Relaxed structures from a DFT study of SiCl4 adsorbed on α-cristobalite SiO2(101) with 4.9 Si-H per nm²

They can include metastable forms and reference structures, such as a clean host or a free molecule. Learned potentials proposed many of the starting structures, and made any amorphous part.

A slab (Cl4H16O56Si33), relaxed in r2SCAN+rVV10 with the first 40 atoms held:
109
Lattice="12.8567 0 0 -2.0524 12.6918 0 0 0 29" pbc="T T F"
H 7.08 2.814 5
H 3.353 5.987 5
H -0.375 9.16 5
H 8.755 12.333 5
H 1.73 0.184 5.474
H 10.859 3.357 5.474
H 7.132 6.53 5.474
H 3.405 9.703 5.474
O 5.86 1.102 6.332
O 2.133 4.275 6.332
O 11.262 7.448 6.332
O 7.535 10.621 6.332
Si 6.589 2.542 6.355
Si 2.862 5.715 6.355
Si -0.866 8.888 6.355
Si 8.264 12.061 6.355
Si 2.254 0.294 6.843
O 9.267 0.518 6.773
Si 11.383 3.467 6.843
O 5.539 3.691 6.773
Si 7.656 6.64 6.843
O 1.812 6.864 6.773
Si 3.929 9.813 6.843
O 10.941 10.037 6.773
O 0 2.816 6.898
O 9.129 5.989 6.898
O 5.402 9.162 6.898
O 1.675 12.335 6.898
Si 5.232 0.017 7.345
O 2.383 1.84 7.29
Si 1.505 3.19 7.345
O 11.512 5.013 7.29
Si 10.634 6.363 7.345
O 7.785 8.186 7.29
Si 6.907 9.536 7.345
O 4.058 11.358 7.29
O 7.806 2.577 7.414
O 4.078 5.75 7.414
O 0.351 8.923 7.414
O 9.48 12.096 7.414
Si 9.104 1.719 7.844
Si 5.377 4.892 7.845
Si 1.649 8.065 7.844
Si 10.778 11.238 7.844
O 10.408 2.673 7.865
O 6.68 5.846 7.865
O 2.953 9.019 7.865
O -0.774 12.192 7.865
O 5.265 0.64 8.836
O 1.534 3.816 8.835
O 10.668 6.99 8.835
O 6.94 10.164 8.835
O 8.899 1.124 9.328
O 5.177 4.296 9.33
O 1.441 7.473 9.329
O 10.573 10.644 9.329
Si 4.692 0.369 10.318
O 0.212 2.112 10.321
Si 0.966 3.542 10.319
O 9.345 5.285 10.312
Si 10.097 6.715 10.318
O 5.611 8.459 10.305
Si 6.366 9.888 10.316
O 1.883 11.632 10.318
O 3.651 1.536 10.719
O -0.074 4.708 10.727
O 9.056 7.879 10.727
O 5.329 11.055 10.727
Si 9.5 1.28 10.82
Si 5.775 4.455 10.824
Si 2.044 7.631 10.82
Si -1.684 10.8 10.822
O 10.966 0.609 10.907
O 7.243 3.791 10.92
O 3.51 6.962 10.904
O -0.219 10.129 10.91
O 9.652 2.835 11.241
O 5.916 6.011 11.239
O 2.191 9.183 11.246
O -1.534 12.354 11.245
Si 12.475 1.004 11.344
Si 8.757 4.18 11.341
Si 5.021 7.357 11.336
Si 1.291 10.526 11.344
O 5.889 0.394 11.405
O 2.168 3.572 11.398
O 11.294 6.74 11.405
O 7.562 9.908 11.404
O 8.504 0.522 11.836
Si 3.483 2.721 11.818
O 4.784 3.683 11.836
Si -0.244 5.895 11.822
O 1.051 6.866 11.837
Si 8.883 9.066 11.822
O 10.176 10.039 11.836
Si 5.157 12.242 11.822
H 12.519 1.521 12.72
H 8.821 4.701 12.715
H 5.074 7.888 12.706
H 1.336 11.044 12.719
H 3.3 2.168 13.162
H -0.416 5.35 13.173
H 8.707 8.519 13.172
H 4.982 11.697 13.172
Cl 3.099 5.598 14.136
Cl 6.372 5.387 14.6
Si 4.557 5.116 15.452
Cl 4.357 3.182 16.004
Cl 4.4 6.305 17.081

A slab (Cl4H16O56Si33), relaxed in r2SCAN+rVV10 with the first 40 atoms held:
109
Lattice="12.8567 0 0 -2.0524 12.6918 0 0 0 29" pbc="T T F"
H 7.08 2.814 5
H 3.353 5.987 5
H -0.375 9.16 5
H 8.755 12.333 5
H 1.73 0.184 5.474
H 10.859 3.357 5.474
H 7.132 6.53 5.474
H 3.405 9.703 5.474
O 5.86 1.102 6.332
O 2.133 4.275 6.332
O 11.262 7.448 6.332
O 7.535 10.621 6.332
Si 6.589 2.542 6.355
Si 2.862 5.715 6.355
Si -0.866 8.888 6.355
Si 8.264 12.061 6.355
Si 2.254 0.294 6.843
O 9.267 0.518 6.773
Si 11.383 3.467 6.843
O 5.539 3.691 6.773
Si 7.656 6.64 6.843
O 1.812 6.864 6.773
Si 3.929 9.813 6.843
O 10.941 10.037 6.773
O 0 2.816 6.898
O 9.129 5.989 6.898
O 5.402 9.162 6.898
O 1.675 12.335 6.898
Si 5.232 0.017 7.345
O 2.383 1.84 7.29
Si 1.505 3.19 7.345
O 11.512 5.013 7.29
Si 10.634 6.363 7.345
O 7.785 8.186 7.29
Si 6.907 9.536 7.345
O 4.058 11.358 7.29
O 7.806 2.577 7.414
O 4.078 5.75 7.414
O 0.351 8.923 7.414
O 9.48 12.096 7.414
Si 9.104 1.719 7.845
Si 5.376 4.892 7.845
Si 1.649 8.065 7.844
Si 10.778 11.238 7.846
O 10.408 2.673 7.865
O 6.68 5.846 7.865
O 2.953 9.019 7.865
O -0.774 12.192 7.865
O 5.268 0.645 8.835
O 1.54 3.821 8.833
O 10.668 6.987 8.836
O 6.937 10.162 8.835
O 8.895 1.127 9.33
O 5.172 4.298 9.329
O 1.444 7.47 9.328
O 10.579 10.642 9.332
Si 4.7 0.369 10.318
O 0.214 2.112 10.298
Si 0.967 3.542 10.314
O 9.341 5.288 10.321
Si 10.098 6.716 10.319
O 5.624 8.458 10.327
Si 6.374 9.89 10.32
O 1.899 11.628 10.313
O 3.658 1.53 10.729
O -0.071 4.706 10.728
O 9.061 7.885 10.722
O 5.333 11.053 10.731
Si 9.502 1.284 10.819
Si 5.773 4.453 10.822
Si 2.049 7.625 10.819
Si -1.675 10.802 10.824
O 10.968 0.617 10.899
O 7.239 3.783 10.908
O 3.516 6.956 10.902
O -0.207 10.139 10.915
O 9.648 2.837 11.246
O 5.923 6.006 11.247
O 2.2 9.178 11.242
O -1.536 12.359 11.238
Si 12.478 1.012 11.331
Si 8.748 4.179 11.344
Si 5.024 7.349 11.345
Si 1.307 10.525 11.341
O 5.899 0.397 11.404
O 2.163 3.561 11.403
O 11.297 6.74 11.404
O 7.579 9.925 11.397
O 8.513 0.518 11.839
Si 3.484 2.719 11.822
O 4.777 3.691 11.837
Si -0.24 5.895 11.822
O 1.055 6.864 11.836
Si 8.891 9.07 11.82
O 10.195 10.03 11.841
Si 5.164 12.242 11.824
H 12.53 1.55 12.699
H 8.791 4.695 12.721
H 5.062 7.864 12.722
H 1.368 11.044 12.716
H 3.306 2.173 13.172
H -0.417 5.351 13.172
H 8.703 8.517 13.163
H 4.988 11.699 13.175
Cl 8.578 11.951 14.185
Cl -0.991 11.933 14.607
Si 10.085 11.474 15.45
Cl 10.034 9.495 15.859
Cl 9.869 12.524 17.165

A slab (Cl4H16O56Si33), relaxed in r2SCAN+rVV10 with the first 40 atoms held:
109
Lattice="12.8567 0 0 -2.0524 12.6918 0 0 0 29" pbc="T T F"
H 7.08 2.814 5
H 3.353 5.987 5
H -0.375 9.16 5
H 8.755 12.333 5
H 1.73 0.184 5.474
H 10.859 3.357 5.474
H 7.132 6.53 5.474
H 3.405 9.703 5.474
O 5.86 1.102 6.332
O 2.133 4.275 6.332
O 11.262 7.448 6.332
O 7.535 10.621 6.332
Si 6.589 2.542 6.355
Si 2.862 5.715 6.355
Si -0.866 8.888 6.355
Si 8.264 12.061 6.355
Si 2.254 0.294 6.843
O 9.267 0.518 6.773
Si 11.383 3.467 6.843
O 5.539 3.691 6.773
Si 7.656 6.64 6.843
O 1.812 6.864 6.773
Si 3.929 9.813 6.843
O 10.941 10.037 6.773
O 0 2.816 6.898
O 9.129 5.989 6.898
O 5.402 9.162 6.898
O 1.675 12.335 6.898
Si 5.232 0.017 7.345
O 2.383 1.84 7.29
Si 1.505 3.19 7.345
O 11.512 5.013 7.29
Si 10.634 6.363 7.345
O 7.785 8.186 7.29
Si 6.907 9.536 7.345
O 4.058 11.358 7.29
O 7.806 2.577 7.414
O 4.078 5.75 7.414
O 0.351 8.923 7.414
O 9.48 12.096 7.414
Si 9.104 1.719 7.844
Si 5.376 4.892 7.845
Si 1.648 8.065 7.844
Si 10.778 11.238 7.845
O 10.408 2.673 7.866
O 6.681 5.846 7.865
O 2.953 9.018 7.865
O -0.774 12.192 7.865
O 5.266 0.64 8.836
O 1.536 3.815 8.836
O 10.668 6.989 8.836
O 6.944 10.166 8.834
O 8.898 1.123 9.328
O 5.175 4.298 9.331
O 1.437 7.473 9.329
O 10.574 10.643 9.329
Si 4.698 0.36 10.319
O 0.23 2.102 10.324
Si 0.976 3.536 10.321
O 9.367 5.27 10.318
Si 10.108 6.707 10.321
O 5.628 8.441 10.29
Si 6.373 9.876 10.314
O 1.894 11.62 10.316
O 3.656 1.522 10.727
O -0.069 4.695 10.737
O 9.06 7.862 10.737
O 5.328 11.033 10.733
Si 9.505 1.27 10.819
Si 5.78 4.449 10.823
Si 2.049 7.622 10.817
Si -1.68 10.793 10.821
O 10.973 0.604 10.895
O 7.251 3.789 10.904
O 3.516 6.955 10.884
O -0.213 10.123 10.903
Si 12.481 0.997 11.343
O 9.652 2.821 11.252
Si 8.762 4.17 11.344
O 5.915 6.002 11.256
Si 5.023 7.352 11.328
O 2.194 9.173 11.251
Si 1.296 10.518 11.341
O -1.531 12.344 11.253
O 5.899 0.385 11.402
O 2.182 3.572 11.396
O 11.311 6.74 11.401
O 7.569 9.897 11.402
O 8.515 0.5 11.832
Si 3.491 2.713 11.821
O 4.8 3.666 11.836
Si -0.233 5.888 11.826
O 1.068 6.85 11.84
Si 8.889 9.056 11.824
O 10.183 10.026 11.834
Si 5.163 12.228 11.822
H 12.514 1.515 12.719
H 8.81 4.69 12.718
H 5.06 7.902 12.689
H 1.337 11.04 12.715
H 3.299 2.163 13.165
H -0.413 5.35 13.178
H 8.711 8.517 13.177
H 4.985 11.689 13.174
Cl 3.335 5.529 14.237
Cl 6.583 5.992 14.694
Cl 5.238 3.075 15.409
Si 4.927 5.071 15.401
Cl 4.565 5.704 17.287

A slab (Cl4H16O56Si33), relaxed in r2SCAN+rVV10 with the first 40 atoms held:
109
Lattice="12.8567 0 0 -2.0524 12.6918 0 0 0 29" pbc="T T F"
H 7.08 2.814 5
H 3.353 5.987 5
H -0.375 9.16 5
H 8.755 12.333 5
H 1.73 0.184 5.474
H 10.859 3.357 5.474
H 7.132 6.53 5.474
H 3.405 9.703 5.474
O 5.86 1.102 6.332
O 2.133 4.275 6.332
O 11.262 7.448 6.332
O 7.535 10.621 6.332
Si 6.589 2.542 6.355
Si 2.862 5.715 6.355
Si -0.866 8.888 6.355
Si 8.264 12.061 6.355
Si 2.254 0.294 6.843
O 9.267 0.518 6.773
Si 11.383 3.467 6.843
O 5.539 3.691 6.773
Si 7.656 6.64 6.843
O 1.812 6.864 6.773
Si 3.929 9.813 6.843
O 10.941 10.037 6.773
O 0 2.816 6.898
O 9.129 5.989 6.898
O 5.402 9.162 6.898
O 1.675 12.335 6.898
Si 5.232 0.017 7.345
O 2.383 1.84 7.29
Si 1.505 3.19 7.345
O 11.512 5.013 7.29
Si 10.634 6.363 7.345
O 7.785 8.186 7.29
Si 6.907 9.536 7.345
O 4.058 11.358 7.29
O 7.806 2.577 7.414
O 4.078 5.75 7.414
O 0.351 8.923 7.414
O 9.48 12.096 7.414
Si 9.105 1.72 7.843
Si 5.376 4.892 7.845
Si 1.649 8.065 7.844
Si 10.778 11.238 7.845
O 10.409 2.674 7.865
O 6.68 5.845 7.865
O 2.953 9.019 7.865
O -0.774 12.192 7.865
O 5.264 0.639 8.838
O 1.538 3.815 8.836
O 10.665 6.987 8.837
O 6.938 10.16 8.836
O 8.907 1.129 9.328
O 5.169 4.298 9.33
O 1.445 7.47 9.328
O 10.573 10.642 9.329
Si 4.695 0.359 10.32
O 0.226 2.102 10.317
Si 0.974 3.534 10.321
O 9.355 5.267 10.309
Si 10.099 6.702 10.32
O 5.627 8.438 10.31
Si 6.369 9.874 10.318
O 1.888 11.621 10.314
O 3.655 1.522 10.732
O -0.07 4.694 10.735
O 9.056 7.862 10.736
O 5.316 11.026 10.73
Si 9.506 1.274 10.82
Si 5.776 4.445 10.82
Si 2.049 7.622 10.819
Si -1.68 10.792 10.82
O 10.975 0.613 10.911
O 7.243 3.777 10.896
O 3.515 6.952 10.902
O -0.215 10.12 10.903
O 2.196 9.174 11.247
O -1.529 12.344 11.249
Si 12.487 1 11.346
O 9.641 2.822 11.27
Si 8.749 4.174 11.343
O 5.922 5.996 11.254
Si 5.025 7.342 11.34
Si 1.294 10.516 11.34
O 5.894 0.381 11.406
O 2.175 3.564 11.402
O 11.299 6.73 11.403
O 7.569 9.904 11.402
O 8.512 0.487 11.813
Si 3.489 2.713 11.825
O 4.79 3.675 11.839
Si -0.238 5.888 11.823
O 1.057 6.857 11.835
Si 8.887 9.058 11.823
O 10.182 10.027 11.834
Si 5.158 12.221 11.82
H 12.542 1.521 12.719
H 8.783 4.718 12.707
H 5.067 7.868 12.712
H 1.336 11.037 12.715
H 3.309 2.171 13.176
H -0.412 5.35 13.176
H 8.708 8.521 13.177
H 4.987 11.682 13.172
Cl 7.612 2.19 14.537
Cl 10.107 0.001 14.693
Cl 10.735 3.236 14.79
Si 9.428 1.792 15.338
Cl 9.268 1.76 17.353
